Relaxed point defects in HfLi2O3 (C2/c)

Each is one defect in a periodic cell, named by the atoms that it adds and removes. Nearby atoms may have rearranged, and its site needn't be the most stable one. Unless it was free, the lattice is the bulk crystal's, which may come from another functional.

One interstitial H atom (HHf8Li16O24, net moment 1 μB), relaxed in r2SCAN with the lattice free:
49
Lattice="-4.8116 -4.5021 4.987 -4.8067 4.4591 4.9526 -20.4726 -0.0487 9.9361" pbc="T T T"
Li -4.094 -2.192 3.778
Li -4.356 0.66 3.837
O -8.636 -0.717 4.87
O -6.248 0.628 5.03
O -6.233 -2.246 5.179
Hf -7.961 0.742 6.165
Li -7.995 -2.343 6.258
Li -10.883 -0.702 6.355
Li -8.184 3.761 6.393
O -9.711 0.601 7.329
O -9.945 -2.25 7.486
O -9.978 3.824 7.524
O -12.776 -0.688 7.579
O -7.332 -0.72 7.558
H -10.693 1.661 7.957
Li -11.747 -2.224 8.724
Hf -14.508 -0.895 8.723
Hf -9.056 -0.858 8.722
Li -14.478 2.358 8.715
Hf -11.704 3.494 8.652
Li -12.04 0.534 8.984
O -16.219 -0.757 9.891
O -10.791 -0.722 9.874
O -13.67 -2.32 9.967
O -19.27 0.637 10.03
O -13.802 0.603 10.044
O -16.381 2.19 9.961
Li -15.501 -2.452 11.004
Hf -18.327 -3.723 11.24
Li -18.242 -0.735 11.193
Hf -20.991 0.731 11.223
Hf -15.551 0.775 11.201
Li -18.289 2.075 11.165
O -20.054 -3.921 12.397
O -17.659 -2.222 12.448
O -22.7 0.608 12.405
O -17.253 0.586 12.368
O -20.084 2.13 12.438
O -22.859 -2.312 12.462
O -20.309 -0.753 12.538
Li -19.091 0.565 13.537
Li -21.919 -3.881 13.61
Hf -22.016 -0.874 13.712
Li -22.059 2.226 13.699
O -23.765 -0.781 14.866
O -23.936 2.149 14.902
O -21.399 0.609 15.061
Li -25.812 -0.796 16.193
Li -25.803 2.097 16.162
